Relaxed structures from a DFT study of N at the asymmetric 52.2° grain boundary (3 -4 0)/(2 -11 10) (Σ75) in bcc Mo

They can include metastable forms and reference structures, such as a clean host or a free molecule. Learned potentials proposed many of the starting structures, and made any amorphous part.

A form of the boundary (Mo294N16), relaxed in r2SCAN:
310
Lattice="9.4523 0 0.0001 -3.1508 15.7539 -0.0064 3.0127 -0.7341 31.7463" pbc="T T T"
Mo -1.575 7.877 0
Mo 1.577 7.875 0.008
Mo 0.028 5.675 0.32
Mo 3.177 5.675 0.309
Mo 6.328 5.674 0.307
Mo 1.611 3.472 0.628
Mo 4.764 3.474 0.623
Mo 7.913 3.465 0.623
Mo 0.013 1.257 0.936
Mo 3.167 1.256 0.945
Mo 6.315 1.253 0.942
Mo -1.592 14.806 1.274
Mo 1.552 14.803 1.273
Mo 4.701 14.811 1.255
Mo -0.04 12.614 1.579
Mo 3.104 12.609 1.589
Mo 6.256 12.608 1.563
Mo -1.612 10.403 1.882
Mo 1.541 10.387 1.897
Mo 4.687 10.399 1.885
Mo 0.009 8.177 2.206
Mo 3.149 8.173 2.221
Mo 6.299 8.18 2.195
Mo 1.614 5.976 2.541
Mo 4.763 5.994 2.537
Mo 7.924 5.976 2.522
Mo 0.057 3.801 2.825
Mo 3.204 3.821 2.829
Mo 6.366 3.81 2.816
Mo 1.605 1.596 3.113
Mo 4.76 1.572 3.116
Mo 7.914 1.566 3.122
Mo -0.041 15.103 3.53
Mo 3.097 15.109 3.511
Mo 6.263 15.117 3.466
Mo 4.635 12.937 3.745
Mo -1.641 12.931 3.785
Mo 1.481 12.922 3.809
Mo -0.082 10.733 4.066
Mo 3.065 10.697 4.1
Mo 6.215 10.743 4.05
Mo 7.873 8.479 4.316
Mo 1.623 8.435 4.421
Mo 4.707 8.518 4.394
Mo 0.111 6.235 4.814
Mo 6.417 6.276 4.792
Mo 3.234 6.31 4.856
Mo 4.863 4.121 5.011
Mo 1.7 4.127 5.082
Mo 8.028 4.126 5.084
Mo 0.096 1.904 5.24
Mo 3.259 1.919 5.215
Mo 6.41 1.921 5.205
Mo 4.605 15.352 5.748
Mo -1.675 15.533 5.684
Mo 1.499 15.489 5.789
Mo 6.159 13.254 5.941
Mo 2.903 13.234 6.057
Mo 1.401 10.868 6.172
Mo 4.543 11.162 6.212
Mo -0.224 13.273 6.228
Mo 7.705 10.997 6.278
Mo -0.123 8.706 6.364
Mo 6.24 8.813 6.406
Mo 4.899 6.575 6.889
Mo 3.187 8.803 6.903
N -1.885 14.131 7.171
Mo 1.953 2.043 7.34
Mo 5.039 2.141 7.3
Mo 3.436 4.286 7.3
Mo 6.621 4.34 7.346
Mo 1.753 6.437 7.348
Mo 8.106 1.882 7.372
Mo 0.253 4.179 7.384
N 1.38 12.556 7.386
Mo 8.118 6.629 7.47
N 7.623 -0.123 7.793
N 4.798 0.265 7.922
N 4.96 8.364 7.952
Mo 1.037 9.085 8.494
Mo 7.84 9.557 8.519
Mo 5.186 10.339 8.503
Mo 2.697 11.353 8.517
Mo 4.335 13.587 8.485
N 5.264 5.347 8.559
Mo 6.827 12.616 8.581
Mo 1.487 14.175 8.646
Mo -0.084 11.799 8.685
N 2.628 7.786 8.795
Mo -1.122 14.875 8.896
N 7.116 7.567 8.999
Mo 9.008 -0.064 9.279
Mo 6.325 0.585 9.281
Mo 3.544 1.23 9.401
Mo 0.868 2.097 9.605
Mo 7.713 2.922 9.644
Mo 5.038 3.55 9.667
Mo 2.368 4.229 9.729
Mo 3.934 6.404 9.704
Mo 9.298 5.037 9.853
Mo 6.736 5.759 9.998
Mo 1.386 7.105 10.315
Mo 5.733 8.533 10.297
Mo 8.445 7.902 10.499
Mo 3.134 9.336 10.47
Mo 0.479 10.179 10.73
Mo 7.282 10.861 10.76
Mo 4.694 11.602 10.776
Mo 2.093 12.367 10.898
Mo -0.56 13.102 10.967
Mo 6.272 13.804 11.084
Mo 3.622 14.526 11.179
Mo 1.011 15.268 11.323
Mo 1.547 0.252 11.511
Mo 8.316 0.985 11.596
Mo 5.679 1.722 11.697
Mo 3.054 2.461 11.805
Mo 9.865 3.205 11.935
Mo 7.23 3.925 12.005
Mo 4.609 4.679 12.043
Mo 2.02 5.393 12.197
Mo 8.825 6.1 12.374
Mo 6.197 6.857 12.402
Mo 3.61 7.598 12.454
Mo 1.016 8.346 12.683
Mo 7.787 9.078 12.745
Mo 5.181 9.794 12.794
Mo 2.603 10.544 12.907
Mo -0.044 11.302 13.036
Mo 6.778 12.031 13.11
Mo 4.158 12.755 13.208
Mo 1.532 13.492 13.323
Mo -1.098 14.23 13.437
Mo 5.711 14.954 13.54
Mo 6.236 -0.064 13.656
Mo 3.611 0.672 13.786
Mo 10.419 1.403 13.898
Mo 7.785 2.145 14.016
Mo 5.161 2.876 14.101
Mo 2.549 3.611 14.203
Mo 9.367 4.342 14.326
Mo 6.717 5.081 14.418
Mo 4.118 5.82 14.507
Mo 1.516 6.553 14.621
Mo 8.321 7.288 14.727
Mo 5.694 8.028 14.82
Mo 3.104 8.767 14.927
Mo 0.471 9.506 15.031
Mo 7.285 10.244 15.127
Mo 4.676 10.975 15.221
Mo 2.056 11.715 15.333
Mo -0.581 12.447 15.434
Mo 6.243 13.178 15.543
Mo 3.622 13.912 15.643
Mo 0.995 14.648 15.755
Mo 7.808 15.38 15.867
Mo 8.32 0.359 15.991
Mo 5.693 1.095 16.103
Mo 3.071 1.829 16.203
Mo 9.896 2.56 16.312
Mo 7.258 3.292 16.413
Mo 4.639 4.032 16.525
Mo 2.029 4.763 16.619
Mo 8.844 5.5 16.715
Mo 6.211 6.24 16.819
Mo 3.621 6.979 16.926
Mo 0.993 7.719 17.019
Mo 7.799 8.454 17.125
Mo 5.197 9.186 17.239
Mo 2.598 9.926 17.328
Mo -0.052 10.665 17.42
Mo 6.765 11.396 17.543
Mo 4.153 12.131 17.645
Mo 1.529 12.862 17.73
Mo -1.105 13.604 17.848
Mo 5.704 14.335 17.96
Mo 3.078 15.071 18.09
Mo 3.603 0.053 18.206
Mo 10.413 0.777 18.309
Mo 7.782 1.515 18.423
Mo 5.156 2.252 18.538
Mo 2.536 2.976 18.635
Mo 9.358 3.705 18.71
Mo 6.711 4.463 18.839
Mo 4.133 5.213 18.952
Mo 1.528 5.929 19.001
Mo 8.298 6.661 19.063
Mo 5.705 7.409 19.292
Mo 3.118 8.15 19.344
Mo 0.489 8.907 19.372
Mo 7.295 9.614 19.549
Mo 4.705 10.328 19.702
Mo 2.084 11.082 19.741
Mo -0.55 11.802 19.811
Mo 6.26 12.546 19.941
Mo 3.636 13.285 20.049
Mo 0.999 14.022 20.15
Mo 7.767 14.755 20.235
Mo 8.304 -0.261 20.423
Mo 5.692 0.481 20.567
Mo 3.042 1.203 20.662
Mo 9.875 1.905 20.779
Mo 7.221 2.64 20.847
Mo 4.621 3.405 20.97
Mo 2.032 4.146 20.986
Mo 8.835 4.828 21.016
Mo 0.869 7.105 21.247
Mo 6.18 5.671 21.276
Mo 3.581 6.474 21.449
Mo 7.928 7.902 21.431
Mo 2.578 9.248 21.748
Mo 0.016 9.97 21.893
Mo 5.38 8.602 22.042
Mo 6.947 10.778 22.017
Mo 4.276 11.457 22.079
Mo 1.602 12.084 22.102
Mo 8.447 12.91 22.141
Mo 5.77 13.777 22.345
Mo 2.99 14.422 22.465
Mo 0.306 15.071 22.467
N 2.199 7.44 22.747
Mo 10.437 0.132 22.85
N 6.687 7.221 22.951
Mo 7.827 0.832 23.1
Mo 9.398 3.208 23.061
Mo 2.488 2.391 23.165
Mo 6.617 3.654 23.229
Mo 4.128 4.668 23.243
Mo 1.475 5.45 23.227
N 4.05 9.66 23.187
Mo 4.979 1.42 23.261
Mo 8.278 5.922 23.252
N 4.354 6.643 23.794
N 4.516 14.742 23.824
N 1.691 15.13 23.952
Mo 1.197 8.378 24.276
N 7.934 2.451 24.36
Mo 7.561 8.57 24.398
Mo 2.694 10.667 24.4
Mo 5.878 10.721 24.446
Mo 9.062 10.828 24.362
Mo 4.275 12.866 24.446
Mo 7.362 12.964 24.406
Mo 1.209 13.125 24.374
N 11.199 0.876 24.574
Mo 6.127 6.204 24.842
Mo 4.415 8.431 24.857
Mo 3.075 6.193 25.34
Mo 9.438 6.301 25.382
Mo 9.538 1.734 25.518
Mo 4.771 3.845 25.534
Mo 1.609 4.01 25.468
Mo 7.913 4.138 25.574
Mo 6.411 1.773 25.689
Mo 3.155 1.753 25.805
Mo 7.815 -0.482 25.957
Mo 4.71 -0.345 25.998
Mo 10.989 -0.526 26.062
Mo 2.904 13.086 26.541
Mo 6.055 13.088 26.531
Mo 9.219 13.103 26.506
Mo 1.287 10.881 26.662
Mo 4.452 10.886 26.735
Mo 7.615 10.88 26.664
Mo 6.08 8.697 26.89
Mo 9.204 8.772 26.932
Mo 2.897 8.731 26.954
Mo 7.692 6.572 27.325
Mo 1.442 6.528 27.43
Mo 4.607 6.489 27.352
Mo 6.249 4.31 27.646
Mo 3.1 4.264 27.696
Mo 9.397 4.274 27.68
Mo 7.834 2.085 27.937
Mo 4.68 2.07 28
Mo 10.956 2.076 27.961
Mo 6.218 -0.102 28.235
Mo 9.355 -0.096 28.216
Mo 3.051 -0.11 28.28
Mo 1.4 13.441 28.624
Mo 4.554 13.435 28.629
Mo 7.709 13.411 28.633
Mo 2.948 11.197 28.93
Mo 6.111 11.186 28.917
Mo 9.257 11.206 28.921
Mo 1.391 9.031 29.224
Mo 4.551 9.013 29.209
Mo 7.701 9.031 29.205
Mo 6.165 6.834 29.525
Mo 9.306 6.83 29.54
Mo 3.015 6.827 29.551
Mo 7.774 4.619 29.849
Mo 4.627 4.608 29.861
Mo 10.927 4.604 29.864
Mo 3.059 2.399 30.183
Mo 6.211 2.398 30.156
Mo 9.354 2.393 30.167
Mo 4.613 0.196 30.491
Mo 7.762 0.204 30.473
Mo 10.906 0.201 30.472
Mo 9.302 13.75 30.81
Mo 2.999 13.754 30.804
Mo 6.147 13.751 30.801
Mo 1.401 11.542 31.123
Mo 4.551 11.533 31.123
Mo 7.703 11.535 31.118
Mo 2.986 9.333 31.439
Mo 6.137 9.332 31.437
Mo 9.286 9.332 31.426
Mo 7.737 7.132 31.738

A form of the boundary (Mo294N16), relaxed in r2SCAN:
310
Lattice="9.4523 0 0.0002 -3.1508 15.7539 -0.0146 2.9684 -0.7975 31.7125" pbc="T T T"
Mo 4.725 7.849 -0.009
Mo -1.575 7.877 0
Mo 1.578 7.875 0.008
Mo 0.029 5.671 0.322
Mo 3.177 5.673 0.309
Mo 6.328 5.672 0.307
Mo 1.611 3.468 0.627
Mo 4.762 3.467 0.622
Mo 7.913 3.463 0.626
Mo 0.016 1.252 0.946
Mo 3.166 1.255 0.948
Mo 6.318 1.255 0.937
Mo -1.587 14.804 1.271
Mo 1.557 14.805 1.278
Mo 4.702 14.811 1.254
Mo -0.039 12.614 1.581
Mo 3.103 12.607 1.584
Mo 6.259 12.614 1.563
Mo -1.613 10.407 1.879
Mo 1.541 10.394 1.897
Mo 4.686 10.403 1.883
Mo 0.009 8.179 2.202
Mo 3.148 8.174 2.216
Mo 6.297 8.183 2.188
Mo 1.613 5.973 2.538
Mo 4.761 5.99 2.532
Mo 7.923 5.978 2.514
Mo 0.058 3.795 2.833
Mo 3.201 3.811 2.83
Mo 6.364 3.805 2.82
Mo 1.6 1.593 3.119
Mo 4.756 1.567 3.126
Mo 7.911 1.57 3.132
Mo -0.033 15.102 3.513
Mo 3.093 15.115 3.505
Mo 6.255 15.108 3.487
Mo -1.641 12.933 3.802
Mo 1.481 12.934 3.823
Mo 4.631 12.94 3.753
Mo 6.213 10.742 4.047
Mo -0.085 10.743 4.065
Mo 3.064 10.703 4.099
Mo 7.87 8.478 4.308
Mo 1.618 8.441 4.416
Mo 4.7 8.52 4.384
Mo 0.107 6.241 4.808
Mo 3.228 6.309 4.838
Mo 6.406 6.282 4.775
Mo 4.859 4.108 5.012
Mo 1.696 4.115 5.084
Mo 8.023 4.14 5.058
Mo 3.257 1.907 5.235
Mo 6.417 1.922 5.237
Mo 0.093 1.887 5.279
Mo -1.654 15.504 5.64
Mo 4.611 15.395 5.725
Mo 1.52 15.491 5.821
Mo 6.108 13.245 5.978
Mo 2.93 13.254 6.094
Mo 1.396 10.887 6.164
Mo 4.542 11.162 6.218
Mo 7.708 10.999 6.269
Mo -0.24 13.286 6.261
Mo -0.132 8.717 6.353
Mo 6.236 8.81 6.393
Mo 4.879 6.574 6.873
Mo 3.17 8.792 6.884
N -1.945 14.175 7.241
Mo 5.05 2.135 7.344
Mo 3.415 4.288 7.288
Mo 6.579 4.399 7.324
Mo 1.745 6.442 7.329
Mo 1.935 2.017 7.369
Mo 8.107 2.098 7.353
Mo 0.248 4.227 7.378
N 1.372 12.55 7.398
Mo 8.104 6.625 7.457
N 4.865 0.248 7.946
N 4.944 8.347 7.919
Mo 5.982 15.421 7.982
Mo 1.026 9.061 8.48
Mo 7.823 9.527 8.52
Mo 5.183 10.302 8.507
Mo 2.671 11.307 8.525
N 5.216 5.35 8.556
Mo 6.848 12.533 8.598
Mo 4.336 13.403 8.559
Mo -0.071 11.772 8.686
Mo 1.574 14.161 8.669
N 2.622 7.776 8.808
N 7.095 7.555 8.992
Mo -1.039 14.797 8.981
Mo 6.433 0.511 9.264
N 8.374 1.1 9.304
Mo 3.544 1.167 9.379
Mo 0.795 1.918 9.592
Mo 4.971 3.55 9.648
Mo 7.6 3.035 9.664
Mo 2.315 4.156 9.699
Mo 3.903 6.385 9.732
Mo 9.283 5.013 9.858
Mo 6.698 5.765 9.989
Mo 1.365 7.07 10.306
Mo 5.713 8.513 10.304
Mo 8.427 7.87 10.496
Mo 3.117 9.292 10.455
Mo 0.464 10.134 10.733
Mo 7.274 10.832 10.754
Mo 4.692 11.558 10.79
Mo 2.079 12.308 10.907
Mo -0.567 13.053 10.975
Mo 6.251 13.798 11.009
Mo 3.612 14.462 11.164
Mo 1.021 15.215 11.322
Mo 1.509 0.181 11.47
Mo 8.3 0.936 11.521
Mo 5.657 1.669 11.645
Mo 3.02 2.404 11.766
Mo 9.837 3.161 11.902
Mo 7.191 3.904 12.016
Mo 4.569 4.637 12.029
Mo 1.99 5.344 12.178
Mo 8.799 6.067 12.369
Mo 6.173 6.823 12.4
Mo 3.585 7.558 12.45
Mo 1.001 8.307 12.673
Mo 7.765 9.045 12.742
Mo 5.163 9.758 12.785
Mo 2.587 10.506 12.914
Mo -0.063 11.261 13.033
Mo 6.761 12.009 13.103
Mo 4.147 12.721 13.194
Mo 1.521 13.452 13.321
Mo -1.116 14.189 13.419
Mo 5.69 14.923 13.507
Mo 6.222 -0.099 13.631
Mo 3.584 0.631 13.751
Mo 10.393 1.359 13.866
Mo 7.759 2.087 13.967
Mo 5.124 2.83 14.077
Mo 2.518 3.563 14.176
Mo 9.339 4.296 14.302
Mo 6.69 5.035 14.404
Mo 4.089 5.778 14.487
Mo 1.49 6.508 14.604
Mo 8.301 7.25 14.713
Mo 5.673 7.993 14.811
Mo 3.086 8.728 14.916
Mo 0.452 9.471 15.021
Mo 7.267 10.208 15.12
Mo 4.665 10.943 15.213
Mo 2.045 11.677 15.319
Mo -0.595 12.415 15.432
Mo 6.227 13.145 15.527
Mo 3.602 13.874 15.636
Mo 0.972 14.612 15.743
Mo 7.786 15.341 15.841
Mo 8.299 0.315 15.968
Mo 5.669 1.053 16.075
Mo 3.043 1.782 16.184
Mo 9.866 2.512 16.28
Mo 7.226 3.25 16.393
Mo 4.606 3.984 16.499
Mo 2.004 4.719 16.592
Mo 8.818 5.456 16.69
Mo 6.184 6.199 16.795
Mo 3.598 6.935 16.9
Mo 0.969 7.677 16.998
Mo 7.781 8.419 17.107
Mo 5.181 9.149 17.225
Mo 2.581 9.892 17.307
Mo -0.068 10.631 17.409
Mo 6.753 11.364 17.536
Mo 4.146 12.097 17.635
Mo 1.511 12.84 17.744
Mo -1.123 13.568 17.845
Mo 5.687 14.297 17.961
Mo 3.049 15.026 18.08
Mo 3.581 0.005 18.205
Mo 10.386 0.738 18.292
Mo 7.749 1.475 18.39
Mo 5.123 2.206 18.518
Mo 2.51 2.918 18.609
Mo 9.334 3.666 18.679
Mo 6.684 4.422 18.798
Mo 4.107 5.169 18.927
Mo 1.506 5.883 18.97
Mo 8.27 6.62 19.039
Mo 5.686 7.369 19.261
Mo 3.097 8.104 19.312
Mo 0.471 8.86 19.343
Mo 7.281 9.583 19.533
Mo 4.702 10.29 19.683
Mo 2.079 11.023 19.696
Mo -0.567 11.767 19.81
Mo 6.251 12.523 19.946
Mo 3.613 13.258 20.067
Mo 0.971 13.991 20.191
Mo 7.761 14.746 20.242
Mo 8.25 -0.288 20.39
Mo 5.658 0.465 20.547
Mo 3.019 1.129 20.703
Mo 9.837 1.874 20.737
Mo 7.192 2.619 20.805
Mo 4.579 3.37 20.922
Mo 1.996 4.095 20.958
Mo 8.806 4.793 20.979
Mo 0.844 7.057 21.216
Mo 6.154 5.635 21.257
Mo 3.558 6.415 21.408
Mo 7.906 7.857 21.405
Mo 2.573 9.162 21.723
Mo -0.013 9.914 21.854
Mo 5.367 8.542 21.98
Mo 6.956 10.771 22.012
Mo 1.67 11.892 22.048
Mo 4.3 11.377 22.064
Mo 8.475 13.009 22.12
Mo 5.726 13.76 22.333
N 0.897 13.827 22.408
Mo 2.837 14.416 22.448
Mo 10.309 0.131 22.731
N 2.175 7.372 22.719
N 6.649 7.151 22.904
Mo 7.697 0.766 23.043
Mo 9.342 3.156 23.025
Mo 2.422 2.395 23.114
Mo 4.934 1.524 23.152
Mo 6.6 3.62 23.186
Mo 4.087 4.625 23.205
Mo 1.448 5.4 23.192
Mo 8.245 5.867 23.232
N 4.055 9.577 23.156
Mo 3.289 -0.493 23.729
N 4.327 6.58 23.793
N 4.405 14.679 23.766
N 7.898 2.378 24.314
Mo 1.167 8.302 24.255
Mo 9.023 10.701 24.334
Mo 7.336 12.91 24.343
Mo 7.525 8.485 24.383
Mo 2.691 10.528 24.388
Mo 5.855 10.639 24.424
Mo 1.163 12.829 24.358
Mo 4.221 12.792 24.368
N 11.216 0.752 24.47
Mo 6.101 6.135 24.828
Mo 4.392 8.353 24.838
Mo 3.035 6.117 25.319
Mo 1.563 3.928 25.442
Mo 9.403 6.21 25.359
Mo 9.511 1.641 25.451
Mo 4.728 3.765 25.494
Mo 7.874 4.041 25.548
Mo 6.34 1.674 25.617
Mo 3.163 1.682 25.733
Mo 7.751 -0.564 25.891
Mo 4.659 -0.467 25.987
Mo 10.925 -0.577 26.072
Mo 9.178 13.04 26.433
Mo 2.854 13.005 26.475
Mo 6.013 13.02 26.477
Mo 7.575 10.812 26.627
Mo 1.247 10.787 26.653
Mo 4.411 10.819 26.7
Mo 2.864 8.645 26.937
Mo 6.043 8.619 26.873
Mo 9.164 8.686 26.904
Mo 4.57 6.407 27.328
Mo 7.653 6.486 27.296
Mo 1.4 6.449 27.403
Mo 6.206 4.224 27.613
Mo 9.356 4.184 27.646
Mo 3.058 4.185 27.665
Mo 7.79 1.994 27.889
Mo 10.912 1.995 27.909
Mo 4.639 1.987 27.958
Mo 3.016 -0.181 28.225
Mo 6.178 -0.188 28.207
Mo 9.303 -0.175 28.198
Mo 7.671 13.335 28.593
Mo 1.36 13.357 28.58
Mo 4.515 13.36 28.585
Mo 2.906 11.122 28.892
Mo 6.069 11.116 28.882
Mo 9.213 11.132 28.879
Mo 1.347 8.949 29.198
Mo 4.509 8.937 29.18
Mo 7.658 8.954 29.174
Mo 2.974 6.744 29.524
Mo 9.262 6.748 29.509
Mo 6.122 6.753 29.496
Mo 4.585 4.525 29.829
Mo 7.73 4.534 29.815
Mo 10.884 4.521 29.833
Mo 3.012 2.313 30.149
Mo 6.167 2.321 30.128
Mo 9.309 2.313 30.131
Mo 7.714 0.122 30.434
Mo 10.858 0.123 30.441
Mo 4.568 0.116 30.457
Mo 2.952 13.672 30.774
Mo 6.105 13.672 30.763
Mo 9.254 13.675 30.765
Mo 1.358 11.465 31.086
Mo 4.509 11.46 31.089
Mo 7.66 11.46 31.085
Mo 2.943 9.256 31.405
Mo 6.094 9.254 31.402
Mo 9.242 9.256 31.39
